Relaxed structures from a DFT study of an O vacancy near the interface of SiO2 on 4H-SiC(1-100)

They can include metastable forms and reference structures, such as a clean host or a free molecule. Learned potentials proposed many of the starting structures, and made any amorphous part.

A periodic cell (C160H8O137Si224, charge -1, net moment 1 μB), relaxed in HSE06:
529
Lattice="12.3112 10.0772 0 -12.3112 10.0772 0 -0.1149 0.7693 25.09" pbc="T T T"
Si -4.713 5.186 0.225
Si 4.53 5.269 0.189
C 7.77 7.056 0.201
C -7.701 7.187 0.217
C 1.468 7.176 0.236
C 4.607 7.183 0.155
H -9.26 10.018 0.206
H 3.025 10.019 0.182
Si -4.684 15.22 0.192
Si 4.529 15.357 0.214
Si -1.589 5.15 0.347
Si 1.467 5.289 0.315
Si 1.478 15.364 0.333
C 1.5 17.258 0.266
C -1.576 7.037 0.397
Si -1.565 15.193 0.361
C -1.564 17.093 0.387
C -4.664 7 0.528
Si 3.023 2.778 1.131
C -3.171 4.533 1.143
Si 3.043 7.751 1.123
Si 6.166 7.757 1.056
Si -3.157 12.663 1.139
Si 3.019 12.855 1.131
C -6.237 14.641 1.063
C -3.164 14.554 1.103
C 6.059 14.633 1.085
Si -0.025 2.648 1.174
Si -3.133 2.692 1.242
C -0.027 4.532 1.173
C 3.026 4.673 1.19
Si -3.128 7.743 1.212
Si 9.215 7.739 1.208
Si -9.252 7.756 1.167
Si -6.194 7.77 1.189
Si -0.044 7.752 1.215
C -9.271 9.623 1.231
C -3.152 9.597 1.235
C -0.09 9.624 1.208
C 3.035 9.619 1.205
C 6.166 9.641 1.174
C 9.192 9.638 1.2
Si -6.214 12.743 1.156
Si -0.03 12.703 1.163
Si 6.088 12.757 1.158
C -0.012 14.597 1.188
C 3.028 14.748 1.207
Si -0.029 17.824 1.202
C -0.079 19.704 1.218
C -6.163 9.637 1.25
C 1.521 2.082 2.041
Si 1.483 10.258 2.043
Si 4.584 10.267 2.029
C -7.772 12.175 2.022
C 1.523 12.152 2.037
C 4.541 12.164 2.015
C -1.575 2.071 2.087
Si -4.653 10.236 2.134
Si -1.619 10.236 2.086
Si -10.815 10.265 2.061
Si -7.721 10.275 2.054
Si 7.662 10.255 2.102
Si 10.72 10.253 2.112
C -4.686 12.135 2.089
C -1.589 12.13 2.054
C 7.628 12.15 2.082
Si -6.214 5.207 2.906
Si -3.139 5.204 2.928
Si 6.108 5.202 2.876
C 3.048 7.13 2.92
C 6.146 7.104 2.857
Si -3.137 15.246 2.895
C -3.108 17.156 2.95
Si -0.037 5.194 2.951
Si 3.039 5.243 2.951
C -6.206 7.101 2.962
C -3.102 7.086 2.983
C -0.024 7.091 2.97
Si -0.034 15.261 2.954
Si 3.037 15.318 2.969
C -0.028 17.165 2.959
C 3.045 17.206 2.954
Si -1.575 2.695 3.843
Si 1.507 2.7 3.822
C -4.674 4.581 3.818
C -1.588 4.579 3.826
C 1.505 4.588 3.846
C 4.58 4.594 3.81
Si -7.732 7.748 3.841
Si -4.651 7.721 3.844
Si 1.511 7.738 3.832
Si 4.599 7.741 3.781
Si 7.661 7.717 3.81
C -10.819 9.627 3.839
C -7.734 9.636 3.843
C 1.495 9.625 3.828
C 4.59 9.629 3.81
Si -7.747 12.778 3.805
Si -4.662 12.764 3.827
Si -1.586 12.758 3.812
Si 1.504 12.77 3.817
Si 4.561 12.774 3.806
Si 7.645 12.773 3.838
C -1.591 14.648 3.812
C -4.671 14.655 3.802
C 4.573 14.661 3.828
Si -1.571 17.791 3.839
Si 1.504 17.815 3.841
Si -1.57 7.723 3.851
C -4.649 9.608 3.894
C -1.583 9.61 3.863
C 7.665 9.608 3.855
C 10.729 9.606 3.865
C 1.503 14.661 3.854
Si -0.039 0.175 4.729
C -0.036 2.072 4.717
Si -3.111 10.245 4.746
Si 9.198 10.248 4.738
Si -9.274 10.257 4.717
Si -6.195 10.254 4.727
Si -0.041 10.25 4.719
Si 3.04 10.251 4.699
Si 6.119 10.252 4.709
C -6.206 12.149 4.698
C -3.116 12.143 4.722
C -0.042 12.148 4.703
C 3.035 12.145 4.706
C 6.105 12.145 4.697
C 9.194 12.145 4.725
C -9.277 12.153 4.709
Si -4.657 5.217 5.596
Si -1.579 5.218 5.599
Si 1.5 5.22 5.617
Si 4.583 5.22 5.582
C -7.731 7.114 5.617
C -4.647 7.106 5.621
C -1.567 7.107 5.627
C 1.51 7.113 5.618
C 4.594 7.116 5.574
C 7.663 7.107 5.591
Si -4.656 15.291 5.579
Si -1.583 15.288 5.589
Si 1.497 15.294 5.622
Si 4.578 15.295 5.598
C -1.573 17.18 5.614
C 1.503 17.189 5.625
Si -0.042 2.701 6.484
C -3.11 4.586 6.489
C -0.048 4.59 6.501
C 3.047 4.591 6.497
Si -6.184 7.737 6.491
Si -3.106 7.735 6.504
Si -0.034 7.736 6.507
Si 3.056 7.735 6.484
Si 6.129 7.737 6.47
C -9.277 9.625 6.496
C -6.188 9.624 6.5
C -3.1 9.623 6.52
C -0.035 9.624 6.501
C 3.042 9.623 6.482
C 6.126 9.624 6.483
C 9.206 9.623 6.508
Si -9.276 12.778 6.473
Si -6.193 12.773 6.457
Si -3.107 12.773 6.486
Si -0.045 12.774 6.474
Si 3.033 12.774 6.471
Si 6.117 12.773 6.46
Si 9.203 12.775 6.493
C -6.196 14.662 6.463
C -3.113 14.663 6.48
C -0.053 14.664 6.497
C 3.042 14.664 6.505
C 6.113 14.66 6.474
Si -3.111 17.811 6.489
Si -0.041 17.811 6.506
Si 3.045 17.813 6.503
C -0.04 19.7 6.505
C -7.73 12.15 7.328
C 4.581 12.148 7.327
C -1.567 2.082 7.399
C 1.488 2.075 7.36
Si -10.815 10.258 7.379
Si -7.73 10.254 7.36
Si -4.644 10.256 7.375
Si -1.563 10.259 7.399
Si 1.5 10.256 7.372
Si 4.583 10.254 7.352
Si 7.665 10.257 7.37
Si 10.743 10.26 7.396
C 1.487 12.15 7.355
C -4.653 12.15 7.352
C -1.566 12.158 7.396
C 7.657 12.15 7.354
C 6.141 7.112 8.243
Si -6.193 15.297 8.227
Si 6.118 15.297 8.237
Si -3.105 5.224 8.264
Si -0.054 5.222 8.28
Si 3.05 5.22 8.279
C -6.171 7.111 8.26
C -3.102 7.116 8.281
C -0.04 7.114 8.294
C 3.06 7.114 8.273
Si -3.107 15.3 8.255
Si -0.058 15.297 8.277
Si 3.046 15.295 8.285
C -3.106 17.193 8.269
C -0.046 17.191 8.292
C 3.053 17.189 8.286
Si 1.481 2.696 9.123
C -4.659 4.591 9.098
C 1.485 4.586 9.147
Si -7.694 7.728 9.149
Si 4.62 7.729 9.14
Si 7.671 7.745 9.149
C -7.72 9.612 9.127
C -4.633 9.63 9.15
C 4.593 9.613 9.12
C 7.677 9.63 9.144
Si -7.722 12.779 9.074
Si -4.651 12.781 9.113
Si 1.479 12.771 9.12
Si 4.588 12.779 9.075
Si 7.659 12.782 9.117
C -4.659 14.669 9.09
C 1.48 14.661 9.148
Si -1.563 2.711 9.183
C -1.587 4.602 9.213
C 4.605 4.591 9.163
Si -4.638 7.745 9.158
Si -1.582 7.745 9.188
Si 1.511 7.74 9.152
C -10.818 9.627 9.158
C -1.555 9.634 9.181
C 1.498 9.627 9.155
C 10.751 9.635 9.176
Si -1.563 12.786 9.179
C -1.589 14.679 9.207
C 4.603 14.668 9.169
Si -1.588 17.822 9.183
Si 1.505 17.817 9.154
C -9.264 12.121 9.904
C -6.204 12.144 9.949
C 3.046 12.122 9.904
Si -9.257 10.225 10.004
Si 3.057 10.225 10.002
Si -6.185 10.261 9.989
Si -3.095 10.272 10.044
Si 6.125 10.263 9.986
Si 9.213 10.272 10.043
C 6.105 12.145 9.952
C -3.119 12.154 10.013
C 9.191 12.155 10.017
C -0.018 2.097 10.107
Si -0.025 10.269 10.085
C -0.018 12.174 10.106
Si -0.029 20.349 10.082
Si -4.664 5.234 10.84
Si -4.664 15.311 10.832
Si 1.479 5.235 10.911
C -7.647 7.113 10.936
C -4.631 7.133 10.943
C 1.517 7.126 10.93
C 4.667 7.114 10.929
C 7.678 7.134 10.937
Si 1.476 15.314 10.909
C 1.514 17.204 10.928
Si 4.648 5.22 10.97
Si -1.596 5.256 11.017
C -1.601 7.15 10.998
Si -1.597 15.335 11.008
Si 4.645 15.297 10.976
C -1.606 17.229 10.993
Si -9.278 12.776 11.597
Si 3.032 12.779 11.597
C 3.032 4.587 11.73
Si -6.242 12.754 11.695
Si 6.066 12.756 11.699
C 3.029 14.667 11.733
C -3.193 4.565 11.778
Si 3.11 7.697 11.766
Si -6.135 7.807 11.835
Si -0.03 7.762 11.809
Si 6.176 7.808 11.833
C -9.238 9.569 11.785
C 3.073 9.57 11.787
C -6.173 9.68 11.757
C -3.088 9.698 11.837
C 6.137 9.681 11.754
C 9.22 9.698 11.835
Si -3.103 12.764 11.778
Si 9.207 12.764 11.784
C -6.103 14.627 11.843
C -3.191 14.642 11.767
C 6.205 14.628 11.849
Si -0.032 17.847 11.796
Si 3.106 17.774 11.77
Si -0.013 2.752 11.92
C -0.046 4.648 11.924
Si -3.138 7.821 11.876
C -0.018 9.627 11.886
Si -0.015 12.834 11.918
C -0.05 14.732 11.921
Si -3.142 17.899 11.875
C -0.021 19.709 11.877
C 1.617 2.051 12.649
Si -7.721 10.282 12.637
Si 4.59 10.284 12.638
C 1.615 12.134 12.646
C -7.795 12.171 12.568
C -4.707 12.203 12.621
C 4.513 12.173 12.573
C 7.601 12.205 12.625
C -1.578 2.09 12.708
Si -10.741 10.222 12.679
Si 1.572 10.228 12.682
Si -4.663 10.338 12.661
Si 7.647 10.34 12.659
C -1.578 12.171 12.704
Si -1.548 10.3 12.789
Si 10.762 10.295 12.788
O -3.617 4.945 13.131
O -3.61 15.025 13.119
O 3.28 6.925 13.218
O 3.269 17.004 13.226
O -0.071 7.101 13.309
O -0.059 17.199 13.298
Si 2.989 5.336 13.43
Si 2.981 15.413 13.435
O -5.923 7.518 13.466
O 6.388 7.525 13.467
O -3.339 7.577 13.509
Si -5.148 14.527 13.497
Si 7.154 14.527 13.508
O -3.344 17.657 13.51
Si 0.085 5.506 13.609
Si 0.082 15.605 13.598
H -1.648 2.481 13.731
H -1.648 12.561 13.728
O 2.134 2.524 13.928
O 2.127 12.606 13.927
O -4.992 12.917 13.859
O 7.313 12.916 13.864
H -7.685 9.839 14.045
H 4.63 9.838 14.045
Si -8.537 12.863 14.098
Si 3.766 12.862 14.105
O 1.568 5.245 14.179
O -10.574 9.701 14.203
O -4.7 9.742 14.179
O 1.74 9.74 14.218
O 7.61 9.749 14.178
O 1.557 15.322 14.178
O 4.011 4.41 14.295
Si -4.65 8.117 14.335
Si 7.66 8.125 14.341
O 4 14.487 14.304
O 10.832 9.84 14.364
O -1.479 9.863 14.371
O -5.668 5.128 14.847
O -0.909 5.09 14.809
O -5.647 15.21 14.835
O -0.931 15.249 14.798
O -8.071 12.185 15.46
O 4.22 12.178 15.469
O 2.805 7.768 15.733
Si 1.778 9.029 15.664
Si 1.78 19.092 15.66
O 2.806 17.831 15.779
O -4.641 7.858 15.932
O 7.671 7.884 15.942
Si -1.109 9.451 15.897
Si -1.106 19.518 15.894
O 0.252 8.566 15.964
O 0.254 18.628 15.968
O -1.213 13.203 16.337
Si -0.944 14.799 16.346
Si -0.95 4.702 16.378
O 5.114 6.451 16.404
Si -6.17 15.275 16.355
Si 6.131 15.261 16.374
O -1.275 3.122 16.481
O -7.206 6.439 16.461
O -2.333 8.704 16.604
O -2.335 18.797 16.623
O -9.995 10.142 16.705
Si -8.286 7.563 16.845
Si 4.025 7.56 16.793
O 2.305 10.119 16.752
O -0.791 10.731 16.818
O 11.544 10.729 16.785
Si 4.222 12.938 16.898
Si -8.08 12.956 16.883
O -6.799 13.908 16.942
O 2.978 3.884 17.041
O 4.655 9.062 17.041
O 5.508 13.886 16.951
O 0.478 4.95 17.14
O -2.156 5.479 17.096
O -7.658 9.071 17.066
O 2.98 13.957 17.06
O 0.478 15.038 17.122
O -2.153 15.522 17.113
O -4.854 5.286 17.24
Si -3.779 8.376 17.243
O -4.853 15.385 17.232
Si 8.527 8.401 17.262
Si -0.585 12.179 17.416
Si -0.579 2.057 17.478
O 0.972 2.448 17.695
Si -8.693 10.202 17.677
Si 3.626 10.17 17.702
O 0.966 12.54 17.701
Si 1.574 3.946 17.816
Si 1.569 14.042 17.819
O -8.098 11.694 17.897
O 4.202 11.673 17.912
Si -3.489 5.556 18.007
O -4.483 9.65 18.004
O 7.825 9.684 18.022
Si -3.492 15.635 18.013
O 3.331 7.125 18.192
O -3.613 7.161 18.334
O -3.609 17.245 18.336
O 3.345 17.239 18.262
O -1.291 12.427 18.839
O -1.217 2.148 18.948
O -9.114 9.678 19.147
O -3.403 4.403 19.153
O 3.266 9.599 19.175
O -3.431 14.475 19.157
O 1.895 4.334 19.346
O 1.886 14.474 19.341
Si 3.482 8.025 19.531
Si -4.173 10.215 19.529
Si -8.911 8.125 19.568
O -2.587 9.82 19.582
Si 8.072 10.275 19.558
O 9.642 9.864 19.672
O -4.339 11.87 19.8
O 7.941 11.94 19.86
O 4.997 7.814 20.026
O -0.236 8.286 20.045
O -7.428 7.974 20.166
Si -3.697 13.346 20.324
Si -0.952 12.359 20.427
Si 8.622 13.423 20.377
O -0.538 18.331 20.364
Si -0.973 2.211 20.547
O 2.339 7.562 20.54
O -5.144 9.343 20.549
Si -1.303 9.446 20.506
O 7.09 9.38 20.542
O 2.165 17.803 20.495
Si 1.279 4.385 20.841
O -0.519 10.839 20.756
Si 1.282 14.512 20.841
Si -1.587 19.51 20.789
O 0.259 3.143 20.992
O 0.49 5.804 20.964
Si 0.793 7.402 20.976
O 0.234 13.3 20.952
O 0.486 15.916 21.017
O -2.329 2.872 21.111
Si -6.136 8.14 21.111
Si 6.183 8.105 21.075
O 11.57 10.785 21.106
O -2.334 12.888 21.074
Si 0.692 17.518 21.078
O -5.398 6.697 21.204
O 7 6.714 21.268
O -4.477 14.266 21.447
O -4.351 4.351 21.507
O -1.98 8.917 21.813
O 2.478 4.179 21.939
O 2.479 14.287 21.938
O 9.732 8.965 21.965
Si -4.498 5.822 22.241
Si -4.475 15.729 22.181
O -3.033 16.495 22.38
O 0.675 7.95 22.476
O 5.438 8.345 22.483
O -3.266 6.847 22.585
O -6.742 8.329 22.594
O 0.696 18.026 22.594
Si -2.722 8.321 23.062
Si -2.905 17.963 23.089
O -9.303 9.022 23.195
O 2.919 9.012 23.166
Si 2.75 4.515 23.501
Si 2.754 14.611 23.506
Si 1.37 8.811 23.641
Si 4.463 8.929 23.615
O -5.045 5.515 23.744
Si -7.752 8.952 23.686
O -3.773 9.383 23.674
O -11.514 10.321 23.729
O 0.725 10.312 23.696
O 4.991 10.48 23.744
O -4.999 15.548 23.711
Si 1.468 18.9 23.691
O 4.098 5.418 23.77
O -7.19 10.476 23.797
O 4.094 15.522 23.785
O 1.458 5.421 23.905
O 8.021 8.225 23.917
O 10.499 10.933 23.922
O -1.861 10.951 23.933
O 7.655 10.968 23.885
O 1.459 15.506 23.919
H -1.657 5.5 24.026
H -1.591 15.568 24.037
O -1.491 8.144 24.112
O -1.64 18.183 24.076
Si -3.466 10.961 24.512
Si -0.324 1.031 24.595
O 2.847 3.267 24.573
Si -0.397 11.109 24.575
Si -5.943 11.183 24.623
Si 6.179 11.185 24.576
Si 9.075 11.273 24.63
O 2.865 13.356 24.569
O -0.102 2.648 24.79
O -3.354 12.707 24.788
O -0.092 12.722 24.779
O -6.347 12.788 24.782
O 5.96 12.79 24.769
O 9.082 12.892 24.836
